Relaxed structures: amorphous Hf65Si19Sr16 oxide

A learned potential made each cell by melting and quenching, and DFT then relaxed it at 0 K.

A cell of the glass, with its volume free (Hf23O66Si7Sr6), relaxed in r2SCAN+rVV10:
102
Lattice="11.1306 0 0 0 11.1306 0 0 0 11.1306" pbc="T T T"
O 1.899 5.81 0.043
O 4.384 0.768 0.07
Si 7.526 3.517 0.063
O 10.486 7.671 0.201
Hf 1.602 7.749 0.332
O 2.274 2.224 0.822
O 6.562 2.465 0.837
Sr 0.585 0.211 0.923
Hf 1.287 4.039 0.904
O 8.121 4.708 0.949
Si 8.233 9.734 0.982
O 2.253 9.582 1.126
O 10.737 2.625 1.226
O 5.262 5.087 1.302
Hf 6.961 6.249 1.543
O 8.077 8.138 1.46
O 3.405 7.318 1.647
O 9.675 10.18 1.639
O 7.122 10.606 1.75
O 4.652 9.591 1.9
O 11.061 5.369 2.1
Hf 10.155 7.31 2.108
Sr 4.192 2.337 2.391
O 2.456 4.564 2.517
O 0.984 7.666 2.474
Hf 4.177 5.773 2.843
Sr 9.35 3.7 2.958
Hf 2.965 8.808 3.038
O 8.612 6.303 3.073
O 2.882 0.067 3.192
O 6.059 6.639 3.342
O 0.154 0.36 3.388
Hf 5.78 10.311 3.36
Hf 9.357 10.782 3.544
O 8.549 1.41 3.772
Hf 1.165 5.639 3.795
O 9.924 8.625 3.763
O 5.57 1.038 4.034
O 7.189 3.78 3.972
Si 1.581 0.067 4.128
O 4.656 4.304 4.144
O 2.914 6.944 4.146
O 7.534 9.707 4.187
Hf 7.984 7.763 4.382
O 4.64 9.081 4.54
O 1.49 9.584 4.544
O 10.667 4.735 4.637
Hf 7.005 2.091 4.916
O 2.102 4.698 5.322
Hf 6.229 5.09 5.277
O 1.722 1.153 5.358
O 0.679 6.928 5.537
O 9.842 10.537 5.573
Hf 11.035 8.809 5.726
O 6.696 7.191 5.756
O 9.292 7.588 5.906
O 8.164 4.982 6.187
Hf 9.98 5.702 6.19
O 4.57 6.028 6.206
Hf 2.621 6.37 6.308
O 6.085 3.302 6.351
O 8.147 1.322 6.497
Hf 5.125 8.182 6.542
Sr 3.59 3.242 6.554
Si 9.438 0.403 6.809
Si 1.125 0.95 6.885
O 10.687 1.428 6.997
O 3.048 8.272 7.106
O 1.194 10.486 7.118
O 6.14 9.733 7.22
O 10.94 8.541 7.691
O 2.022 1.861 7.831
O 10.546 5.011 7.923
Sr 8.1 3.338 7.983
O 2.515 5.373 8.024
O 9.155 10.566 8.082
O 5.431 7.239 8.433
Hf 1.823 9.192 8.621
Hf 7.263 10.286 8.736
O 6.777 1.027 8.971
O 7.923 8.109 8.99
O 4.161 2.722 9.183
Hf 0.915 5.32 9.232
O 0.85 7.345 9.418
Hf 10.039 8.641 9.512
Si 6.415 7.801 9.57
O 2.752 10.824 9.576
Hf 2.443 1.815 9.873
O 6.603 3.877 9.889
O 0.209 1.695 10.015
O 2 3.776 10.034
Sr 4.317 5.441 9.988
O 3.097 8.319 10.105
O 5.842 9.325 10.062
O 0.4 9.766 10.064
Hf 5.619 1.934 10.203
O 8.773 2.656 10.476
O 10.755 4.33 10.549
O 8.521 9.957 10.535
Si 10.377 2.753 10.763
O 6.362 6.834 10.842
Hf 3.984 9.89 11.095

A cell of the glass, with its volume free (Hf23O65Si7Sr5), relaxed in r2SCAN+rVV10:
100
Lattice="11.1238 0 0 0 11.1238 0 0 0 11.1238" pbc="T T T"
Hf 0.654 0.35 0.078
Sr 2.038 6.527 0.15
Hf 8.235 5.652 0.434
Hf 9.972 8.753 0.422
O 10.101 1.833 0.487
Hf 5.81 0.438 0.651
O 0.707 4.561 0.753
O 4.274 7.604 0.77
O 5.209 2.341 0.891
O 8.287 7.527 1.031
O 9.311 4.11 1.09
O 3.32 4.316 1.051
O 0.377 9.883 1.335
O 10.933 7.328 1.363
O 7.883 0.887 1.452
O 1.994 0.953 1.478
Hf 1.853 3.026 1.49
O 8.907 9.567 2.12
Hf 9.242 2.556 2.411
O 4.998 0.374 2.559
O 7.279 3.237 2.669
O 7.788 5.779 2.677
Si 8.539 11.001 2.713
O 0.174 2.959 2.87
O 1.869 6.851 2.854
Hf 0.792 8.486 2.884
Hf 5.091 2.609 2.956
O 9.866 0.699 3.098
Sr 4.241 6.994 3.089
Hf 8.07 7.823 3.08
O 6.247 8.571 3.059
O 3.122 2.526 3.157
O 5.311 4.694 3.16
Sr 11.068 5.435 3.244
O 2.535 9.561 3.192
Hf 2.749 0.433 3.323
Si 6.91 4.638 3.419
O 10.049 7.771 3.701
O 7.438 10.932 3.829
Hf 5.582 10.092 4.231
O 9.134 2.764 4.462
O 1.254 0.535 4.576
O 5.867 2.078 4.684
Hf 11.044 1.964 4.882
O 3.877 11.028 4.949
O 7.14 4.563 5.026
O 4.378 8.54 4.999
O 0.783 8.748 4.953
O 8.026 7.129 5.087
Hf 2.615 9.372 5.468
O 0.998 3.425 5.583
O 0.06 6.09 5.689
Hf 7.396 2.507 5.841
Hf 10.164 7.916 5.775
O 6.517 9.847 5.973
O 9.163 9.63 6.067
Hf 7.583 5.868 6.541
O 7.948 0.814 6.662
Si 7.887 10.34 6.678
O 10.431 1.749 6.812
Hf 1.087 4.944 6.879
O 3.059 4.987 6.852
O 8.749 3.9 7.013
O 2.85 7.934 7.096
O 2.347 10.395 7.198
O 5.838 6.43 7.301
O 9.12 6.787 7.381
O 6.378 2.865 7.559
O 0.038 8.443 7.55
Si 9.836 2.919 7.747
Sr 4.929 9.581 7.658
Hf 3.913 6.367 7.889
O 4.82 0.7 8.092
Sr 2.487 1.493 8.193
O 0.012 3.769 8.333
O 7.529 9.899 8.262
O 1.075 6.124 8.628
Hf 1.672 9.061 8.569
Si 5.641 1.944 8.661
Hf 10.43 7.033 8.886
O 9.291 2.369 9.213
O 4.455 2.843 9.371
O 3.444 8.357 9.511
O 3.89 5.579 9.692
Si 7.45 9.117 9.686
O 1.642 10.795 9.675
O 8.779 8.193 9.797
O 6 8.353 9.804
O 6.642 1.441 9.936
O 9.633 5.475 10.069
O 0.359 8.281 10.116
O 9.993 10.653 10.398
Hf 8.623 0.912 10.487
O 1.235 2.38 10.621
Hf 10.681 3.659 10.556
Si 4.573 8.59 10.701
Hf 4.741 4.173 10.809
O 7.403 10.274 10.846
O 6.535 4.973 11.003
O 4.614 10.19 11.059

A cell of the glass, with its volume free (Hf23O64Si6Sr6), relaxed in r2SCAN+rVV10:
99
Lattice="10.9064 0 0 0 10.9064 0 0 0 10.9064" pbc="T T T"
O 1.66 4.097 0.274
O 4.263 8.092 0.385
Hf 4.972 2.027 0.625
O 0.288 8.877 0.718
Sr 2.673 9.978 0.757
O 7.873 10.707 0.762
Si 6.127 5.213 0.864
O 7.54 4.437 0.959
O 4.936 4.08 1.108
O 2.987 2.236 1.385
O 6.652 1.949 1.751
Hf 2.909 4.247 1.928
O 6.189 6.478 1.907
Sr 10.283 10.901 1.947
O 4.746 0.471 2.055
Hf 8.3 2.986 2.255
O 6.133 8.981 2.349
O 10.35 2.654 2.414
O 3.412 6.029 2.355
Sr 0.523 6.912 2.393
Hf 4.421 7.67 2.393
O 1.828 0.125 2.706
O 2.606 8.424 2.679
Hf 6.773 0.047 2.803
O 8.862 6.494 2.968
O 1.263 4.363 3.074
O 8.4 1.178 3.33
Hf 3.38 1.296 3.35
Hf 7.282 7.618 3.492
Si 0.435 3.086 3.64
O 3.875 3.346 3.569
O 8.192 9.401 3.704
O 10.843 9.061 3.754
O 7.928 3.954 3.914
Hf 1.851 9.586 4.103
O 1.487 2.003 4.259
O 5.401 7.282 4.372
O 3.713 10.461 4.489
O 5.981 0.509 4.586
Hf 9.193 5.364 4.683
O 0.166 6.155 4.715
O 10.414 3.553 4.91
Hf 9.521 9.005 5.291
O 8.375 7.298 5.389
O 3.851 1.689 5.537
Hf 3.689 3.836 5.529
O 2.576 8.246 5.494
O 3.299 5.807 5.602
Sr 7.767 1.954 5.686
Si 4.811 0.026 5.759
O 1.096 10.5 5.814
Hf 1.443 6.532 6.139
Hf 4.434 7.511 6.186
O 5.494 9.339 6.217
O 8.513 10.333 6.348
Hf 1.941 1.35 6.388
O 1.917 3.477 6.386
O 9.014 4.762 6.582
O 0.117 8.112 6.604
O 5.146 3.943 6.822
O 10.893 1.62 6.939
Hf 10.687 3.645 7.044
O 3.438 10.593 7.031
O 5.795 0.798 7.055
Hf 1.623 9.306 7.446
O 0.59 5.474 7.619
O 2.723 7.529 7.692
Hf 6.983 9.904 7.673
O 5.044 6.652 7.929
Sr 8.987 6.649 8.024
O 9.111 2.699 8.209
O 2.429 1.43 8.35
O 0.128 10.176 8.391
O 7.571 8.344 8.569
Hf 4.446 0.732 8.657
Hf 5.126 4.571 8.715
Hf 10.362 1.005 8.846
O 0.704 3.227 8.957
O 5.37 9.882 9.036
O 8.379 0.203 9.083
O 7.052 4.026 9.103
O 3.091 5.27 9.192
Si 8.534 3.558 9.512
Hf 3.615 7.144 9.549
O 10.72 7.156 9.532
O 4.304 2.899 9.573
O 2.049 8.861 9.563
Hf 0.832 5.201 9.673
O 9.62 4.74 9.786
O 6.202 1.255 10.061
Hf 2.079 2.272 10.229
Si 7.718 0.848 10.439
O 5.625 5.921 10.352
Si 0.83 8.061 10.369
O 3.619 0.744 10.476
O 0.556 1.024 10.576
O 8.621 2.263 10.662
Sr 6.626 8.505 10.764
O 1.791 6.766 10.864

A cell of the glass, with its volume free (Hf23O66Si7Sr6), relaxed in r2SCAN+rVV10:
102
Lattice="11.0628 0 0 0 11.0628 0 0 0 11.0628" pbc="T T T"
Si 0.036 9.517 0.305
O 4.807 1.092 0.383
O 8.131 2.499 0.434
O 10.481 3.527 0.379
O 3.167 10.195 0.378
O 3.427 7.401 0.459
O 5.886 9.616 0.544
Si 4.298 6.1 0.743
O 2.708 2.924 0.819
Sr 7.589 7.829 0.838
O 0.896 8.264 0.784
Hf 2.177 0.894 1.054
Hf 9.98 1.479 1.217
Hf 6.206 2.341 1.201
O 0.297 10.882 1.163
Hf 8.817 4.351 1.252
O 5.726 6.376 1.402
O 3.351 5.33 1.891
Hf 4.819 10.481 2.032
O 8.689 0.331 2.058
Si 3.269 3.699 2.104
O 0.701 1.914 2.167
O 4.825 3.309 2.285
O 8.928 6.102 2.299
O 6.404 0.879 2.593
O 7.272 3.685 2.559
O 3.319 0.68 2.652
Sr 2.243 7.477 2.676
O 9.569 2.898 2.937
O 0.586 5.303 3.078
O 3.965 9.107 3.214
Si 7.707 10.765 3.202
O 6.418 9.695 3.265
O 8.815 9.434 3.406
O 2.479 3.417 3.477
Sr 5.691 5.296 3.544
Hf 0.453 3.275 3.61
Hf 10.206 6.361 3.746
O 0.124 8.214 3.715
Hf 7.872 2.685 4.279
O 6.866 7.253 4.44
Si 10.072 9.204 4.365
O 4.053 6.892 4.603
O 7.984 0.544 4.654
Hf 5.245 8.64 4.661
Sr 3.272 1.545 4.896
O 0.557 2.05 5.123
O 9.924 5.08 5.182
O 6.094 2.067 5.285
O 10.563 10.398 5.273
O 7.293 4.353 5.404
O 9.435 7.914 5.358
O 4.291 4.271 5.625
Si 7.816 7.728 5.648
O 4.9 10.525 5.627
O 9.112 2.703 5.935
O 7.149 9.172 6.044
Hf 6.672 0.388 6.428
Hf 10.336 1.074 6.376
Hf 3.838 6.075 6.42
O 2.411 0.165 6.68
Hf 5.893 3.646 6.666
O 4.782 8.009 6.753
Hf 9.045 4.591 6.94
O 7.702 6.748 6.944
O 1.975 5.943 6.996
Hf 3.847 9.949 7.396
O 8.388 0.775 7.586
Sr 10.845 8.234 7.649
O 0.486 1.846 7.803
O 6.032 1.93 7.805
O 5.034 5.238 7.869
O 10.577 5.67 7.855
O 10.579 10.609 7.908
O 5.927 10.277 8.027
O 7.311 4.205 8.117
Hf 6.494 8.25 8.096
O 2.13 9.128 8.062
Si 1.093 5.66 8.362
Hf 1.463 0.17 8.497
O 8.349 8.879 8.521
O 9.454 3.293 8.567
O 3.618 0.349 8.894
O 1.47 4.245 9.056
Hf 7.714 2.295 9.261
O 1.343 6.931 9.325
O 4.384 8.885 9.269
Hf 8.993 10.57 9.274
Hf 0.062 2.871 9.6
Sr 3.628 2.922 9.637
Hf 6.271 5.204 9.665
O 6.491 7.163 9.692
O 7.219 0.404 9.937
O 0.827 9.832 9.954
O 1.53 1.489 10.142
Hf 5.215 10.667 10.063
O 9.847 1.205 10.174
O 6.096 3.153 10.246
Hf 2.474 8.502 10.163
O 4.417 5.14 10.513
O 7.934 5.221 10.828
O 9.531 9.404 10.96

A cell of the glass, with its volume free (Hf23O65Si7Sr5), relaxed in r2SCAN+rVV10:
100
Lattice="10.7902 0 0 0 10.7902 0 0 0 10.7902" pbc="T T T"
Hf 5.694 7.882 0.307
O 0.757 10.262 0.263
O 4.307 4.276 0.479
O 9.918 5.921 0.628
Hf 2.895 10.787 0.572
Sr 9.996 1.324 0.732
O 3.858 8.859 0.657
O 0.269 3.602 0.836
Hf 6.278 0.275 1.001
O 6.298 2.368 1.04
O 7.901 4.184 0.974
O 7.328 6.867 1.087
Sr 0.604 7.891 1.086
O 2.283 1.782 1.152
O 8.225 10.636 1.512
Si 4.458 4.058 2.076
O 4.486 0.044 2.187
O 4.908 6.965 2.174
O 6.243 9.034 2.235
Hf 10.02 4.614 2.273
O 2.154 9.744 2.307
O 4.408 2.58 2.743
O 9.205 2.692 2.661
Hf 7.283 3.155 2.737
O 3.105 4.617 2.824
O 0.56 6.059 2.829
Hf 4.089 8.814 2.805
O 10.315 9.316 2.832
Hf 2.142 2.572 2.917
O 6.747 1.13 3.038
O 5.723 4.73 2.951
O 0.56 1.053 3.057
Hf 6.88 6.866 3.057
Si 0.82 10.23 3.106
O 8.264 5.233 3.392
Hf 7.974 10.011 3.398
O 2.681 7.446 3.562
O 0.534 3.56 3.716
O 8.16 8.058 4.034
Hf 4.96 0.931 4.051
Si 1.358 6.633 4.112
Hf 4.074 5.844 4.302
O 2.933 1.574 4.491
Hf 10.055 2.114 4.617
O 5.328 7.474 4.601
O 1.233 9.871 4.639
O 3.973 9.958 4.616
O 9.321 0.015 4.743
O 7.96 2.524 4.806
O 6.445 10.256 4.812
O 0.229 7.378 4.95
O 2.192 5.675 5.142
Hf 10.331 9.162 5.531
O 5.673 1.886 5.795
O 4.616 4.697 5.807
Sr 9.002 5.79 5.752
Hf 2.249 0.271 6.004
O 0.608 1.521 5.981
O 9.954 3.585 6.108
Hf 5.32 9.215 6.122
Si 7.238 2.041 6.199
Sr 1.99 3.682 6.532
O 9.736 7.831 6.973
O 0.733 9.865 7.046
O 8.2 1.003 7.094
O 6.932 5.909 7.053
O 3.597 9.888 7.074
O 7.453 3.323 7.233
O 7.245 8.648 7.151
O 2.985 1.681 7.287
O 5.013 7.597 7.458
Hf 5.589 4.313 7.551
O 5.849 10.614 7.685
Si 6.581 7.297 7.79
Hf 9.621 2.707 7.892
O 0.532 3.708 8.426
Hf 4.281 0.796 8.463
Si 9.985 7.786 8.547
O 3.804 4.693 8.554
Sr 3.03 8.046 8.638
Hf 7.575 10.306 8.638
O 5.438 2.522 8.668
O 10.31 1.138 8.97
O 9.584 6.264 8.979
O 9.304 9.204 9.103
Hf 0.539 10.28 9.074
O 0.678 8.052 9.18
O 2.557 10.558 9.299
O 6.478 4.792 9.429
O 6.989 7.269 9.375
O 8.94 3.727 9.531
O 7.654 1.066 9.924
Hf 6.94 2.935 10.056
Hf 0.259 4.76 10.051
Si 3.67 5.237 10.081
O 4.431 6.659 10.122
O 2.073 5.576 10.317
O 6.448 9.588 10.262
Hf 8.066 5.72 10.359
O 4.623 0.698 10.465

A cell of the glass, with its volume free (Hf23O64Si6Sr6), relaxed in r2SCAN+rVV10:
99
Lattice="11.0915 0 0 0 11.0915 0 0 0 11.0915" pbc="T T T"
Si 0.344 1.48 0.09
O 9.298 4.974 0.273
O 5.234 10.657 0.61
O 6.26 5.418 0.815
O 10.157 8.26 1.133
O 10.873 0.388 1.215
O 0.929 2.578 1.187
Hf 7.604 3.946 1.184
O 1.442 5.706 1.243
Hf 8.669 0.882 1.266
O 6.889 2.026 1.331
Hf 10.927 4.492 1.385
Sr 6.109 8.245 1.441
O 9.327 2.787 1.593
Sr 1.362 9.441 1.901
Hf 5.553 0.669 2.223
O 7.437 10.739 2.427
O 4.269 2.154 2.494
Si 9.745 7.645 2.53
O 10.033 6.031 2.676
Hf 0.144 1.722 2.982
O 8.21 7.882 3.045
O 4.666 10.19 3.223
O 10.832 3.705 3.264
O 9.552 0.77 3.445
O 7.715 4.278 3.402
O 1.458 0.43 3.607
O 10.81 8.38 3.565
O 2.839 8.265 3.841
O 5.518 7.788 3.851
O 2.119 3.653 4.018
O 6.515 1.516 4.128
Si 4.318 8.901 4.115
Hf 3.849 2.811 4.244
Hf 9.538 4.825 4.317
Hf 7.924 0.105 4.421
Hf 7.25 7.846 4.862
O 5.057 4.224 5.091
Hf 6.901 3.269 5.173
Si 10.887 8.618 5.168
O 3.452 1.239 5.312
O 6.909 9.711 5.286
O 0.473 2.183 5.35
Si 1.301 3.683 5.426
O 8.644 6.33 5.42
O 1.027 9.668 5.441
O 8.921 3.27 5.511
O 0.117 4.759 5.58
O 9.434 9.18 5.58
Hf 1.622 0.486 5.716
O 4.139 9.18 5.735
O 0.427 7.37 5.961
Hf 2.435 8.043 5.961
O 8.609 0.591 6.259
O 3.131 6.252 6.297
O 6.225 7.003 6.495
O 6.19 2.095 6.646
O 2.342 3.646 6.655
Sr 4.982 0.04 6.9
Hf 9.97 2.088 6.859
O 6.898 4.508 6.912
Hf 4.866 5.478 6.882
O 10.965 0.297 7.212
Hf 8.131 6.023 7.407
Hf 9.003 10.005 7.447
O 2.452 0.334 7.588
Sr 0.887 5.595 7.736
O 8.308 8.034 7.704
O 2.139 8.712 7.885
O 11.034 3.204 8.095
O 7.088 10.207 8.106
O 8.548 2.606 8.18
Hf 6.532 2.881 8.47
O 4.911 4.211 8.526
O 9.655 5.549 8.533
O 4.537 6.852 8.505
Hf 6.292 8.18 8.487
Hf 1.129 10.379 8.79
Sr 2.809 2.579 8.867
O 10.354 9.535 8.866
O 4.767 9.488 8.993
O 6.912 6.246 9.085
O 5.473 1.353 9.195
Hf 9.627 3.722 9.573
Hf 3.227 8.203 9.625
O 1.848 6.639 9.791
Hf 6.288 10.756 10.028
O 1.373 0.945 10.076
O 7.487 3.586 10.197
Sr 9.31 7.599 10.151
Hf 5.143 5.611 10.265
O 6.98 8.669 10.293
O 10.098 1.967 10.445
O 0.61 4.398 10.361
O 1.954 9.473 10.457
O 3.324 4.623 10.59
O 8.083 0.123 10.665
Si 1.894 5.374 10.813
O 4.367 7.292 11.05
